Relaxed structures from a DFT study of gaseous ZnMe(dmp); name: (3-dimethylaminopropyl)(methyl)zinc

They can include metastable forms and fragments. An ion may have rearranged or come apart. Learned potentials proposed many of the starting structures.

The neutral form of ZnMe(dmp) (6 C, 15 H, 1 N and 1 Zn atoms, singlet), relaxed in ωB97X-D3(BJ):
23
pbc="F F F"
Zn 1.278 -0.887 -0.254
C 2.339 -0.326 -1.81
H 2.557 0.757 -1.775
H 3.306 -0.849 -1.894
H 1.788 -0.51 -2.749
C 0.527 -1.761 1.361
C -0.577 -0.847 1.917
C -1.402 -0.222 0.788
N -0.547 0.485 -0.182
C -0.051 1.757 0.341
C -1.207 0.679 -1.47
H 0.087 -2.732 1.066
H 1.272 -1.994 2.139
H -0.135 -0.044 2.532
H -1.278 -1.377 2.588
H -2.187 0.458 1.178
H -1.913 -1.028 0.237
H 0.507 1.593 1.274
H 0.632 2.213 -0.391
H -0.877 2.466 0.549
H -2.105 1.321 -1.385
H -1.511 -0.295 -1.881
H -0.504 1.145 -2.176

The cation of ZnMe(dmp) (6 C, 15 H, 1 N and 1 Zn atoms, charge +1, doublet), relaxed in ωB97X-D3(BJ):
23
pbc="F F F"
Zn 1.014 -0.345 -0.742
C 2.592 -0.839 -1.737
H 2.667 -0.253 -2.665
H 3.489 -0.657 -1.127
H 2.551 -1.909 -1.992
C 0.553 -1.743 1.142
C -0.464 -0.869 1.81
C -1.395 -0.196 0.802
N -0.636 0.653 -0.165
C -0.183 1.915 0.477
C -1.484 0.975 -1.34
H 0.202 -2.549 0.481
H 1.538 -1.899 1.595
H 0.019 -0.13 2.468
H -1.087 -1.497 2.477
H -2.157 0.421 1.304
H -1.921 -0.965 0.215
H 0.469 1.699 1.334
H 0.378 2.517 -0.252
H -1.051 2.497 0.827
H -2.387 1.523 -1.022
H -1.789 0.049 -1.846
H -0.918 1.602 -2.043
